Relaxed structures: I41/amd Sn(100) on P6222 NbSi2(10-10)

5 cells of Sn(100) on 3 of NbSi2(10-10), with [01-1] along [0001]; the film is strained by +4.8% and −3.1% in the plane and −0.8% along its normal. The learned potential PET-MAD placed the film on the substrate, for up to three pairs of terminations. DFT then relaxed up to 6 Å on each side of the interface, with the rest of the substrate held and the rest of the film rigid, and the same atoms of each slab alone.

The interface (Nb27Si54Sn40), relaxed in r2SCAN+rVV10:
121
Lattice="0 6.5756 0 -14.3537 0 0 0 0 35.84" pbc="T T F"
Si -13.316 0.24 6.999
Si -8.531 0.24 6.999
Si -3.747 0.24 6.999
Si -10.607 4.141 7.004
Si -5.822 4.141 7.004
Si -1.038 4.141 7.004
Si -11.958 2.189 7.404
Si -7.174 2.189 7.404
Si -2.389 2.189 7.404
Nb -13.112 4.4 8.12
Nb -8.328 4.4 8.12
Nb -3.543 4.4 8.12
Nb -10.805 6.554 8.121
Nb -6.021 6.554 8.121
Nb -1.236 6.554 8.121
Si -14.35 2.189 8.722
Si -9.565 2.189 8.722
Si -4.781 2.189 8.722
Si -10.697 4.407 9.56
Si -5.913 4.407 9.56
Si -1.128 4.407 9.56
Si -13.225 6.552 9.556
Si -8.44 6.552 9.556
Si -3.656 6.552 9.556
Nb -11.96 2.191 10.18
Nb -7.176 2.191 10.18
Nb -2.391 2.191 10.18
Si -10.712 0.017 10.826
Si -5.927 0.017 10.826
Si -1.143 0.017 10.826
Si -13.211 4.366 10.823
Si -8.426 4.366 10.823
Si -3.642 4.366 10.823
Si -9.568 2.192 11.443
Si -4.784 2.192 11.443
Si 0.001 2.192 11.443
Nb -13.158 0 12.226
Nb -8.373 0 12.226
Nb -3.588 0 12.226
Nb -10.765 4.384 12.226
Nb -5.981 4.384 12.226
Nb -1.196 4.384 12.226
Si -7.176 2.192 12.949
Si -11.97 2.192 12.972
Si -2.386 2.192 12.976
Si -6.036 0.007 13.638
Si -8.319 4.38 13.638
Si -1.245 0.001 13.668
Si -13.109 4.384 13.666
Si -3.526 4.386 13.658
Si -10.827 6.573 13.662
Nb -9.573 2.187 14.271
Nb -4.777 2.198 14.278
Nb -0.001 2.195 14.314
Si -8.316 0.009 14.929
Si -6.036 4.38 14.931
Si -3.531 0.007 14.959
Si -10.823 4.378 14.96
Si -1.251 4.393 14.976
Si -13.111 6.565 14.978
Si -7.176 2.191 15.537
Si -11.963 2.179 15.574
Si -2.392 2.216 15.598
Nb -5.982 0.024 16.311
Nb -8.368 4.367 16.307
Nb -1.218 0.023 16.4
Nb -13.134 4.357 16.436
Nb -3.593 4.39 16.428
Nb -10.778 6.572 16.417
Si -9.507 2.167 17.116
Si -4.834 2.199 17.161
Si -0.021 2.184 17.254
Si -8.281 0.012 17.601
Si -3.588 0.104 17.63
Si -10.69 4.304 17.644
Si -6.084 4.351 17.591
Si -13.189 0.043 17.685
Si -1.183 4.347 17.677
Nb -11.869 2.142 18.287
Nb -7.186 2.183 18.296
Nb -2.476 2.259 18.373
Sn -3.925 4.673 19.53
Sn -12.963 4.471 19.629
Sn -10.605 6.356 19.705
Sn -9.587 2.829 19.998
Sn -4.829 1.628 20.105
Sn -1.663 0.164 20.212
Sn -7.712 0.252 20.347
Sn -6.745 4.144 20.359
Sn -13.318 1.197 20.496
Sn -1.253 3.697 20.581
Sn -9.803 3.018 22.952
Sn -10.873 5.826 23.042
Sn -5.068 1.817 23.082
Sn -1.284 0.334 23.223
Sn -13.664 4.581 23.242
Sn -8.047 0.556 23.251
Sn -12.6 1.742 23.332
Sn -2.306 3.169 23.327
Sn -6.886 4.236 23.303
Sn -4.099 5.607 23.307
Sn -6.91 1.015 26.151
Sn -13.798 1.164 26.152
Sn -4.039 2.33 26.151
Sn -10.927 2.479 26.152
Sn -1.169 3.645 26.151
Sn -8.057 3.794 26.152
Sn -12.651 4.96 26.151
Sn -5.186 5.109 26.152
Sn -9.781 6.275 26.151
Sn -2.315 6.425 26.152
Sn -8.166 0.441 28.884
Sn -1.026 0.428 28.882
Sn -12.509 1.743 28.882
Sn -5.296 1.756 28.884
Sn -9.639 3.058 28.882
Sn -2.425 3.072 28.884
Sn -13.908 4.387 28.884
Sn -6.768 4.374 28.882
Sn -11.037 5.702 28.884
Sn -3.897 5.689 28.882

The strained slab of I41/amd Sn(100) alone (Sn40), relaxed in r2SCAN+rVV10:
40
Lattice="0 6.5756 0 -14.3537 0 0 0 0 21.6" pbc="T T F"
Sn -13.98 1.153 6.598
Sn -6.783 1.162 6.6
Sn -11.109 2.472 6.596
Sn -3.914 2.478 6.597
Sn -8.238 3.783 6.595
Sn -1.043 3.794 6.596
Sn -12.527 5.113 6.602
Sn -5.367 5.098 6.599
Sn -9.656 6.426 6.602
Sn -2.497 6.413 6.595
Sn -8.16 0.537 9.32
Sn -1.128 0.463 9.316
Sn -12.612 1.78 9.316
Sn -5.29 1.852 9.316
Sn -9.745 3.099 9.316
Sn -2.419 3.166 9.317
Sn -6.872 4.406 9.315
Sn -13.901 4.483 9.321
Sn -4.001 5.724 9.319
Sn -11.033 5.803 9.32
Sn -6.955 1.081 12.272
Sn -13.843 1.23 12.273
Sn -4.084 2.396 12.272
Sn -10.972 2.545 12.273
Sn -1.213 3.711 12.272
Sn -8.101 3.86 12.273
Sn -12.696 5.026 12.272
Sn -5.23 5.175 12.273
Sn -9.825 6.341 12.272
Sn -2.36 6.49 12.273
Sn -8.211 0.507 15.005
Sn -1.071 0.494 15.003
Sn -12.554 1.809 15.003
Sn -5.34 1.822 15.005
Sn -9.683 3.124 15.003
Sn -2.47 3.137 15.005
Sn -6.812 4.439 15.003
Sn -13.953 4.452 15.005
Sn -11.082 5.768 15.005
Sn -3.942 5.754 15.003

The interface (Nb27Si54Sn40), relaxed in r2SCAN+rVV10:
121
Lattice="0 6.5756 0 -14.3537 0 0 0 0 35.84" pbc="T T F"
Si -11.956 2.194 6.87
Si -7.171 2.194 6.87
Si -2.387 2.194 6.87
Nb -13.094 4.39 7.547
Nb -8.309 4.39 7.547
Nb -3.525 4.39 7.547
Nb -10.829 6.571 7.545
Nb -6.044 6.571 7.545
Nb -1.26 6.571 7.545
Si -14.352 2.194 8.216
Si -9.568 2.194 8.216
Si -4.783 2.194 8.216
Si -13.222 0.041 8.789
Si -8.438 0.041 8.789
Si -3.653 0.041 8.789
Si -10.705 4.344 8.792
Si -5.92 4.344 8.792
Si -1.136 4.344 8.792
Nb -11.964 2.193 9.6
Nb -7.18 2.193 9.6
Nb -2.395 2.193 9.6
Si -13.214 4.407 10.181
Si -8.43 4.407 10.181
Si -3.645 4.407 10.181
Si -10.707 6.554 10.181
Si -5.922 6.554 10.181
Si -1.138 6.554 10.181
Si -9.572 2.191 10.832
Si -4.787 2.191 10.832
Si -0.003 2.191 10.832
Nb -13.158 0 11.622
Nb -8.374 0 11.622
Nb -3.589 0 11.622
Nb -10.764 4.386 11.622
Nb -5.98 4.386 11.622
Nb -1.195 4.386 11.622
Si -11.961 2.192 12.359
Si -7.177 2.192 12.359
Si -2.392 2.192 12.359
Si -10.822 0 13.017
Si -6.037 0 13.017
Si -1.253 0 13.017
Si -13.101 4.384 13.017
Si -8.316 4.384 13.017
Si -3.532 4.384 13.017
Nb -14.352 2.191 13.705
Nb -9.573 2.196 13.703
Nb -4.786 2.193 13.7
Si -8.323 0.002 14.335
Si -3.521 0.003 14.316
Si -10.828 4.388 14.339
Si -6.047 4.386 14.318
Si -1.247 4.387 14.337
Si -13.097 6.574 14.341
Si -11.963 2.194 15.025
Si -7.177 2.196 15.007
Si -2.395 2.195 15.011
Nb -3.604 4.401 15.741
Nb -5.967 6.569 15.739
Nb -13.164 4.399 15.773
Nb -8.383 4.393 15.754
Nb -10.762 6.565 15.771
Nb -1.185 6.573 15.755
Si -9.569 2.159 16.543
Si -4.789 2.199 16.6
Si -0.001 2.23 16.551
Si -8.352 0.034 17.139
Si -3.637 0.048 17.096
Si -10.69 4.309 17.137
Si -5.93 4.359 17.108
Si -1.219 4.357 17.135
Si -13.236 0.075 17.152
Nb -2.373 2.149 17.821
Nb -7.202 2.253 17.815
Nb -11.96 2.193 17.92
Si -5.822 0.096 18.346
Si -3.732 4.327 18.344
Si -8.596 4.47 18.406
Si -0.999 6.497 18.413
Si -12.799 4.586 18.534
Si -11.098 6.382 18.519
Sn -0.179 2.5 19.55
Sn -9.387 1.897 19.552
Sn -6.273 4.534 19.979
Sn -3.338 6.484 19.978
Sn -6.157 1.621 20.53
Sn -3.436 2.828 20.527
Sn -0.157 5.259 20.656
Sn -9.404 5.72 20.663
Sn -12.574 0.827 20.883
Sn -11.333 3.573 20.902
Sn -6.851 1.502 23.381
Sn -14.291 1.693 23.401
Sn -9.639 2.781 23.436
Sn -2.722 2.976 23.372
Sn -3.957 0.216 23.487
Sn -5.62 4.257 23.475
Sn -8.417 5.506 23.511
Sn -1.154 5.545 23.5
Sn -11.327 0.297 23.582
Sn -12.608 4.173 23.588
Sn -12.527 0.838 26.367
Sn -5.639 0.987 26.369
Sn -1.044 2.153 26.367
Sn -8.51 2.302 26.369
Sn -3.915 3.468 26.367
Sn -11.38 3.617 26.369
Sn -6.786 4.783 26.367
Sn -14.251 4.933 26.369
Sn -9.656 6.098 26.367
Sn -2.768 6.248 26.369
Sn -11.27 0.265 29.101
Sn -4.057 0.251 29.099
Sn -14.141 1.58 29.101
Sn -6.928 1.567 29.099
Sn -9.798 2.882 29.099
Sn -2.658 2.895 29.101
Sn -12.669 4.197 29.099
Sn -5.529 4.21 29.101
Sn -8.4 5.525 29.101
Sn -1.186 5.512 29.099

The interface (Nb27Si54Sn40), relaxed in r2SCAN+rVV10:
121
Lattice="0 6.5756 0 -14.3537 0 0 0 0 35.84" pbc="T T F"
Nb -9.573 2.188 6.882
Nb -4.788 2.188 6.882
Nb -0.004 2.188 6.882
Si -10.703 4.39 7.286
Si -5.918 4.39 7.286
Si -1.134 4.39 7.286
Si -13.223 6.562 7.277
Si -8.439 6.562 7.277
Si -3.654 6.562 7.277
Si -11.964 2.19 7.917
Si -7.18 2.19 7.917
Si -2.395 2.19 7.917
Nb -10.749 0.016 8.707
Nb -5.964 0.016 8.707
Nb -1.18 0.016 8.707
Nb -13.173 4.37 8.705
Nb -8.388 4.37 8.705
Nb -3.604 4.37 8.705
Si -14.35 2.193 9.503
Si -9.566 2.193 9.503
Si -4.781 2.193 9.503
Si -13.197 0.003 10.079
Si -8.412 0.003 10.079
Si -3.627 0.003 10.079
Si -10.726 4.379 10.078
Si -5.942 4.379 10.078
Si -1.157 4.379 10.078
Nb -11.963 2.191 10.786
Nb -7.178 2.191 10.786
Nb -2.394 2.191 10.786
Si -13.22 4.39 11.404
Si -8.435 4.39 11.404
Si -3.65 4.39 11.404
Si -10.702 6.57 11.408
Si -5.918 6.57 11.408
Si -1.133 6.57 11.408
Si -9.569 2.192 12.07
Si -4.785 2.192 12.07
Si 0 2.192 12.07
Nb -13.158 0 12.826
Nb -8.373 0 12.826
Nb -3.588 0 12.826
Nb -10.765 4.384 12.826
Nb -5.981 4.384 12.826
Nb -1.196 4.384 12.826
Si -11.965 2.194 13.586
Si -7.179 2.194 13.58
Si -2.395 2.194 13.587
Si -6.029 0.004 14.243
Si -8.328 4.383 14.249
Si -3.54 4.385 14.248
Si -10.818 0.001 14.258
Si -1.248 0.004 14.26
Si -13.106 4.386 14.26
Nb -9.579 2.196 14.868
Nb -4.784 2.196 14.882
Nb 0.001 2.196 14.861
Si -8.295 0.018 15.535
Si -3.515 0.005 15.531
Si -10.845 4.392 15.539
Si -6.064 4.38 15.53
Si -1.283 4.377 15.55
Si -13.078 0.012 15.553
Si -7.184 2.199 16.226
Si -11.966 2.195 16.294
Si -2.394 2.197 16.272
Nb -3.647 4.41 16.941
Nb -5.957 6.555 16.944
Nb -13.202 4.427 17.02
Nb -8.395 4.428 16.962
Nb -10.71 6.546 16.984
Nb -1.185 6.549 17.026
Si -9.518 2.204 17.607
Si -0.026 2.202 17.564
Si -4.821 2.202 17.681
Si -13.003 0.25 18.236
Si -8.217 0.25 18.212
Si -3.517 0.213 18.163
Si -10.886 4.123 18.181
Si -6.137 4.177 18.195
Si -1.367 4.174 18.225
Sn -1.718 0.168 20.223
Sn -12.831 4.511 20.183
Sn -9.958 5.957 20.213
Sn -4.741 5.354 20.259
Sn -7.792 3.777 20.359
Sn -6.898 0.905 20.514
Sn -4.103 2.347 20.52
Sn -10.512 2.385 20.572
Sn -13.296 1.344 20.67
Sn -1.263 3.347 20.742
Sn -7.955 0.512 23.339
Sn -6.955 4.23 23.296
Sn -1.313 0.259 23.401
Sn -5.068 1.844 23.41
Sn -9.807 2.941 23.426
Sn -13.603 4.513 23.387
Sn -4.146 5.576 23.381
Sn -10.767 5.774 23.407
Sn -12.641 1.607 23.514
Sn -2.267 3.162 23.514
Sn -6.875 0.996 26.323
Sn -13.764 1.145 26.325
Sn -4.005 2.311 26.323
Sn -10.893 2.46 26.325
Sn -1.134 3.627 26.323
Sn -8.022 3.776 26.325
Sn -12.617 4.942 26.323
Sn -5.151 5.091 26.325
Sn -9.746 6.257 26.323
Sn -2.281 6.406 26.325
Sn -8.132 0.423 29.057
Sn -0.992 0.409 29.055
Sn -12.475 1.725 29.055
Sn -5.261 1.738 29.057
Sn -9.604 3.04 29.055
Sn -2.391 3.053 29.057
Sn -13.873 4.368 29.057
Sn -6.734 4.355 29.055
Sn -11.003 5.683 29.057
Sn -3.863 5.67 29.055
